Relaxed structures from a DFT study of Th at the coincidence interface of Ir(111) with bcc Ta(110)

They can include metastable forms and reference structures, such as a clean host or a free molecule. Learned potentials proposed many of the starting structures, and made any amorphous part.

A slab (Ir71Ta40Th), relaxed in r2SCAN with the first 22 atoms held:
112
Lattice="-4.078 7.0634 0 -6.7967 -7.0634 0 0 0 33.3" pbc="T T F"
Ta -5.884 -4.932 13.444
Ta -3.513 -3.5 13.44
Ta -6.576 -2.019 13.402
Ta -9.434 -0.747 13.437
Ta -3.997 -0.747 13.437
Ta -7.019 0.836 13.43
Ta -1.581 0.836 13.43
Ta -4.524 2.131 13.444
Ta -2.153 3.563 13.44
Ta -5.216 5.044 13.402
Ir -7.077 -4.745 15.714
Ir -8.327 -2.372 15.716
Ir -5.56 -2.445 15.664
Ir -2.89 -2.372 15.716
Ir -2.92 2.25 15.705
Ir -8.357 2.25 15.705
Ir -5.717 2.318 15.714
Ir -4.201 4.618 15.664
Ir -7.022 -0.145 15.756
Ir -1.585 -0.145 15.756
Ir -9.772 0.006 15.806
Ir -4.335 0.006 15.806
Ta -7.439 -4.192 6.503
Ta -4.983 -2.781 6.501
Ta -7.978 -1.367 6.506
Ta -2.542 -1.366 6.506
Ta -5.534 0.045 6.505
Ta -0.096 0.044 6.504
Ta -8.525 1.454 6.51
Ta -3.087 1.454 6.51
Ta -6.08 2.87 6.504
Ta -3.624 4.283 6.502
Ta -3.496 -3.488 8.744
Ta -2.136 3.575 8.745
Ta -5.939 -4.899 8.756
Ta -6.485 -2.078 8.752
Ta -9.478 -0.661 8.753
Ta -4.04 -0.661 8.753
Ta -7.024 0.75 8.756
Ta -1.585 0.75 8.756
Ta -4.579 2.164 8.756
Ta -5.128 4.986 8.752
Ta -7.416 -4.2 11.082
Ta -5.002 -2.777 11.067
Ta -7.987 -1.365 11.079
Ta -2.549 -1.365 11.079
Ta -5.527 0.041 11.102
Ta -0.089 0.041 11.102
Ta -8.524 1.46 11.087
Ta -3.086 1.461 11.087
Ta -6.058 2.863 11.082
Ta -3.644 4.287 11.066
Ir -5.674 -5.524 18.007
Ir -7 -3.191 17.964
Ir -4.267 -3.22 17.988
Ir -5.647 -0.862 17.995
Ir -8.398 -0.829 18.008
Ir -2.958 -0.827 18.016
Ir -7.021 1.487 17.993
Ir -4.313 1.537 18.022
Ir -1.582 1.489 17.994
Ir -2.908 3.844 17.989
Ir -5.639 3.873 17.965
Ir -4.287 6.202 17.994
Ir -7.011 -6.342 20.202
Ir -8.361 -3.978 20.199
Ir -5.649 -3.974 20.201
Ir -9.732 -1.637 20.213
Ir -7.018 -1.634 20.205
Ir -4.296 -1.64 20.203
Ir -1.574 -1.632 20.208
Ir -8.382 0.726 20.204
Ir -5.664 0.718 20.209
Ir -2.937 0.731 20.22
Ir -7.003 3.082 20.198
Ir -4.289 3.093 20.208
Ir -7.013 -4.768 22.424
Ir -8.375 -2.413 22.444
Ir -5.655 -2.418 22.43
Ir -2.93 -2.414 22.432
Ir -9.73 -0.062 22.442
Ir -7.007 -0.054 22.416
Ir -4.295 -0.063 22.419
Ir -1.575 -0.059 22.417
Ir -8.37 2.294 22.432
Ir -5.648 2.303 22.421
Ir -2.931 2.296 22.416
Ir -4.287 4.653 22.439
Ir -5.654 -5.584 24.65
Ir -7.04 -3.188 24.646
Ir -4.291 -3.2 24.633
Ir -5.655 -0.838 24.611
Ir -2.93 -0.827 24.619
Ir -6.997 1.509 24.614
Ir -4.279 1.501 24.626
Ir -1.589 1.501 24.604
Ir -5.622 3.881 24.636
Ir -8.386 -0.853 24.68
Ir -2.936 3.887 24.694
Ir -4.274 6.207 24.697
Ir -7.004 -6.295 26.824
Ir -8.34 -3.994 26.825
Ir -5.663 -3.986 26.807
Ir -1.658 -1.671 26.805
Ir -6.933 -1.642 26.803
Ir -4.297 -1.619 26.816
Ir -5.673 0.702 26.803
Ir -2.916 0.728 26.792
Ir -8.357 0.781 26.808
Ir -4.354 3.043 26.809
Ir -7.004 3.085 26.811
Th -9.739 -1.634 27.735

A slab (Ir71Ta40Th), relaxed in r2SCAN with the first 22 atoms held:
112
Lattice="-4.078 7.0634 0 -6.7967 -7.0634 0 0 0 33.3" pbc="T T F"
Ta -5.884 -4.932 13.444
Ta -3.513 -3.5 13.44
Ta -6.576 -2.019 13.402
Ta -9.434 -0.747 13.437
Ta -3.997 -0.747 13.437
Ta -7.019 0.836 13.43
Ta -1.581 0.836 13.43
Ta -4.524 2.131 13.444
Ta -2.153 3.563 13.44
Ta -5.216 5.044 13.402
Ir -7.077 -4.745 15.714
Ir -8.327 -2.372 15.716
Ir -5.56 -2.445 15.664
Ir -2.89 -2.372 15.716
Ir -2.92 2.25 15.705
Ir -8.357 2.25 15.705
Ir -5.717 2.318 15.714
Ir -4.201 4.618 15.664
Ir -7.022 -0.145 15.756
Ir -1.585 -0.145 15.756
Ir -9.772 0.006 15.806
Ir -4.335 0.006 15.806
Ta -7.438 -4.192 6.504
Ta -4.982 -2.781 6.502
Ta -7.978 -1.367 6.506
Ta -2.54 -1.367 6.506
Ta -5.533 0.044 6.505
Ta -0.096 0.045 6.504
Ta -8.524 1.455 6.51
Ta -3.087 1.455 6.509
Ta -6.079 2.871 6.504
Ta -3.623 4.283 6.501
Ta -3.494 -3.488 8.745
Ta -2.135 3.576 8.745
Ta -5.938 -4.899 8.756
Ta -6.485 -2.076 8.753
Ta -9.477 -0.66 8.752
Ta -4.039 -0.661 8.753
Ta -7.023 0.751 8.755
Ta -1.585 0.751 8.755
Ta -4.578 2.164 8.755
Ta -5.126 4.987 8.753
Ta -7.416 -4.2 11.081
Ta -5.003 -2.777 11.067
Ta -7.988 -1.365 11.079
Ta -2.55 -1.364 11.079
Ta -5.526 0.041 11.103
Ta -0.088 0.041 11.103
Ta -8.523 1.462 11.086
Ta -3.086 1.462 11.086
Ta -6.056 2.864 11.082
Ta -3.643 4.288 11.066
Ir -5.67 -5.524 18.024
Ir -6.999 -3.187 17.96
Ir -4.273 -3.22 17.985
Ir -5.65 -0.86 18.004
Ir -8.399 -0.833 18.005
Ir -2.962 -0.828 18.006
Ir -7.021 1.483 17.987
Ir -4.318 1.541 18.008
Ir -1.587 1.485 17.998
Ir -2.91 3.847 17.997
Ir -5.644 3.871 17.968
Ir -4.288 6.198 17.99
Ir -7.018 -6.344 20.214
Ir -8.365 -3.98 20.206
Ir -5.652 -3.984 20.2
Ir -9.734 -1.636 20.207
Ir -7.017 -1.63 20.216
Ir -4.302 -1.64 20.206
Ir -1.583 -1.632 20.202
Ir -8.387 0.732 20.2
Ir -5.663 0.722 20.209
Ir -2.934 0.738 20.186
Ir -7.007 3.077 20.195
Ir -4.297 3.092 20.207
Ir -7.011 -4.771 22.43
Ir -5.657 -2.415 22.431
Ir -2.945 -2.42 22.425
Ir -9.72 -0.06 22.438
Ir -4.285 -0.051 22.416
Ir -1.557 -0.046 22.407
Ir -8.369 2.264 22.434
Ir -5.664 2.278 22.434
Ir -2.924 2.307 22.424
Ir -4.295 4.648 22.438
Ir -8.36 -2.401 22.451
Ir -7.001 -0.076 22.452
Ir -4.273 -3.258 24.582
Ir -7.063 -3.25 24.629
Ir -2.835 -0.853 24.551
Ir -4.27 1.598 24.577
Ir -5.671 -5.545 24.687
Ir -8.419 -0.851 24.662
Ir -7.023 1.501 24.671
Ir -1.609 1.481 24.663
Ir -5.67 3.872 24.676
Ir -2.933 3.905 24.664
Ir -4.293 6.23 24.661
Th -5.545 -0.87 25.154
Ir -7.05 -6.309 26.821
Ir -8.447 -4.02 26.827
Ir -1.693 -1.596 26.834
Ir -4.343 3.068 26.815
Ir -7.085 3.164 26.849
Ir -5.699 -3.906 26.856
Ir -9.837 -1.627 26.852
Ir -8.416 0.707 26.856
Ir -3.08 0.686 26.85
Ir -7.211 -1.694 27.167
Ir -5.79 0.913 27.253
Ir -4.281 -1.691 27.492

A slab (Ir72Ta40Th), relaxed in r2SCAN with the first 22 atoms held:
113
Lattice="-4.078 7.0634 0 -6.7967 -7.0634 0 0 0 33.3" pbc="T T F"
Ta -5.884 -4.932 13.444
Ta -3.513 -3.5 13.44
Ta -6.576 -2.019 13.402
Ta -9.434 -0.747 13.437
Ta -3.997 -0.747 13.437
Ta -7.019 0.836 13.43
Ta -1.581 0.836 13.43
Ta -4.524 2.131 13.444
Ta -2.153 3.563 13.44
Ta -5.216 5.044 13.402
Ir -7.077 -4.745 15.714
Ir -8.327 -2.372 15.716
Ir -5.56 -2.445 15.664
Ir -2.89 -2.372 15.716
Ir -2.92 2.25 15.705
Ir -8.357 2.25 15.705
Ir -5.717 2.318 15.714
Ir -4.201 4.618 15.664
Ir -7.022 -0.145 15.756
Ir -1.585 -0.145 15.756
Ir -9.772 0.006 15.806
Ir -4.335 0.006 15.806
Th -5.892 -4.922 4.225
Ta -7.981 -1.369 6.432
Ta -2.543 -1.367 6.444
Ta -4.993 -2.746 6.488
Ta -0.086 0.012 6.49
Ta -5.548 0.1 6.453
Ta -3.086 1.396 6.471
Ta -6.074 2.932 6.463
Ta -3.608 4.227 6.451
Ta -7.473 -4.185 6.553
Ta -8.477 1.442 6.577
Ta -4.046 -0.656 8.731
Ta -4.578 2.164 8.745
Ta -5.12 4.983 8.731
Ta -5.939 -4.898 8.81
Ta -3.489 -3.464 8.754
Ta -6.486 -2.058 8.752
Ta -9.478 -0.683 8.753
Ta -1.589 0.728 8.762
Ta -7.018 0.758 8.77
Ta -2.138 3.565 8.755
Ta -7.418 -4.203 11.088
Ta -5.004 -2.771 11.071
Ta -7.987 -1.365 11.081
Ta -2.549 -1.365 11.069
Ta -5.522 0.041 11.098
Ta -0.087 0.037 11.106
Ta -8.522 1.467 11.097
Ta -3.089 1.464 11.085
Ta -6.053 2.862 11.081
Ta -3.649 4.289 11.061
Ir -5.674 -5.524 18.011
Ir -7 -3.191 17.966
Ir -4.269 -3.219 17.991
Ir -5.647 -0.862 17.995
Ir -8.398 -0.828 18.01
Ir -2.96 -0.828 18.01
Ir -7.021 1.487 17.994
Ir -4.315 1.539 18.011
Ir -1.583 1.488 17.994
Ir -2.909 3.844 17.991
Ir -5.64 3.873 17.967
Ir -4.287 6.201 17.995
Ir -7.016 -6.34 20.205
Ir -8.362 -3.983 20.204
Ir -5.649 -3.973 20.206
Ir -9.732 -1.636 20.206
Ir -7.015 -1.63 20.208
Ir -4.295 -1.636 20.206
Ir -1.578 -1.63 20.208
Ir -8.379 0.728 20.206
Ir -5.657 0.724 20.205
Ir -2.941 0.728 20.206
Ir -7.003 3.081 20.204
Ir -4.29 3.091 20.206
Ir -7.012 -4.766 22.427
Ir -8.371 -2.414 22.435
Ir -5.651 -2.414 22.432
Ir -2.933 -2.413 22.435
Ir -9.729 -0.058 22.431
Ir -7.011 -0.057 22.432
Ir -4.292 -0.058 22.431
Ir -1.573 -0.057 22.432
Ir -8.369 2.296 22.431
Ir -5.653 2.297 22.427
Ir -2.931 2.296 22.431
Ir -4.291 4.649 22.432
Ir -5.652 -5.552 24.639
Ir -7.01 -3.198 24.64
Ir -4.291 -3.198 24.642
Ir -8.372 -0.844 24.64
Ir -5.652 -0.844 24.641
Ir -2.934 -0.844 24.64
Ir -7.011 1.511 24.638
Ir -4.292 1.512 24.639
Ir -1.573 1.511 24.638
Ir -5.651 3.865 24.64
Ir -2.932 3.865 24.642
Ir -4.292 6.22 24.641
Ir -7.012 -6.334 26.811
Ir -8.372 -3.982 26.811
Ir -5.653 -3.981 26.811
Ir -9.732 -1.626 26.811
Ir -7.013 -1.628 26.811
Ir -4.295 -1.626 26.811
Ir -1.575 -1.628 26.811
Ir -8.369 0.727 26.81
Ir -5.653 0.73 26.81
Ir -2.932 0.727 26.81
Ir -7.012 3.081 26.811
Ir -4.294 3.082 26.811

A slab (Ir72Ta40Th), relaxed in r2SCAN with the first 22 atoms held:
113
Lattice="-4.078 7.0634 0 -6.7967 -7.0634 0 0 0 33.3" pbc="T T F"
Ta -5.884 -4.932 13.444
Ta -3.513 -3.5 13.44
Ta -6.576 -2.019 13.402
Ta -9.434 -0.747 13.437
Ta -3.997 -0.747 13.437
Ta -7.019 0.836 13.43
Ta -1.581 0.836 13.43
Ta -4.524 2.131 13.444
Ta -2.153 3.563 13.44
Ta -5.216 5.044 13.402
Ir -7.077 -4.745 15.714
Ir -8.327 -2.372 15.716
Ir -5.56 -2.445 15.664
Ir -2.89 -2.372 15.716
Ir -2.92 2.25 15.705
Ir -8.357 2.25 15.705
Ir -5.717 2.318 15.714
Ir -4.201 4.618 15.664
Ir -7.022 -0.145 15.756
Ir -1.585 -0.145 15.756
Ir -9.772 0.006 15.806
Ir -4.335 0.006 15.806
Th -4.536 2.145 4.226
Ta -7.981 -1.367 6.444
Ta -2.544 -1.368 6.432
Ta -7.435 -4.131 6.463
Ta -4.968 -2.837 6.451
Ta -5.524 0.013 6.49
Ta -0.111 0.102 6.452
Ta -8.524 1.396 6.471
Ta -3.634 4.318 6.488
Ta -3.042 1.444 6.576
Ta -6.114 2.88 6.554
Ta -5.938 -4.899 8.745
Ta -6.48 -2.08 8.73
Ta -9.483 -0.656 8.73
Ta -3.497 -3.498 8.755
Ta -4.041 -0.682 8.754
Ta -7.027 0.729 8.763
Ta -1.582 0.759 8.768
Ta -4.581 2.165 8.81
Ta -2.13 3.599 8.754
Ta -5.127 5.006 8.752
Ta -7.413 -4.201 11.08
Ta -5.009 -2.774 11.061
Ta -7.987 -1.365 11.069
Ta -2.55 -1.365 11.081
Ta -5.525 0.037 11.107
Ta -0.085 0.041 11.098
Ta -8.527 1.465 11.086
Ta -3.085 1.467 11.096
Ta -6.059 2.861 11.088
Ta -3.645 4.293 11.071
Ir -5.674 -5.524 18.011
Ir -7 -3.191 17.967
Ir -4.269 -3.22 17.991
Ir -5.646 -0.862 17.995
Ir -8.398 -0.828 18.01
Ir -2.96 -0.828 18.01
Ir -7.02 1.487 17.994
Ir -4.315 1.539 18.011
Ir -1.583 1.487 17.994
Ir -2.909 3.844 17.991
Ir -5.641 3.872 17.966
Ir -4.287 6.201 17.995
Ir -7.016 -6.34 20.205
Ir -8.362 -3.983 20.204
Ir -5.649 -3.973 20.206
Ir -9.732 -1.637 20.206
Ir -7.015 -1.631 20.208
Ir -4.295 -1.636 20.206
Ir -1.578 -1.631 20.208
Ir -8.379 0.728 20.206
Ir -5.657 0.723 20.205
Ir -2.941 0.728 20.206
Ir -7.003 3.08 20.204
Ir -4.29 3.09 20.206
Ir -7.012 -4.767 22.427
Ir -8.371 -2.414 22.435
Ir -5.651 -2.415 22.432
Ir -2.933 -2.414 22.435
Ir -9.729 -0.059 22.431
Ir -7.011 -0.058 22.432
Ir -4.292 -0.059 22.431
Ir -1.574 -0.058 22.432
Ir -8.369 2.295 22.431
Ir -5.653 2.297 22.427
Ir -2.931 2.295 22.431
Ir -4.292 4.649 22.432
Ir -5.652 -5.552 24.639
Ir -7.01 -3.199 24.64
Ir -4.291 -3.198 24.642
Ir -8.372 -0.844 24.64
Ir -5.652 -0.844 24.641
Ir -2.934 -0.844 24.64
Ir -7.011 1.51 24.638
Ir -4.293 1.511 24.639
Ir -1.573 1.51 24.638
Ir -5.651 3.865 24.64
Ir -2.932 3.865 24.642
Ir -4.292 6.219 24.641
Ir -7.013 -6.334 26.81
Ir -8.372 -3.983 26.811
Ir -5.653 -3.982 26.811
Ir -9.732 -1.626 26.811
Ir -7.013 -1.628 26.811
Ir -4.295 -1.626 26.811
Ir -1.575 -1.628 26.811
Ir -8.369 0.726 26.81
Ir -5.653 0.729 26.811
Ir -2.932 0.726 26.81
Ir -7.012 3.08 26.812
Ir -4.294 3.081 26.811
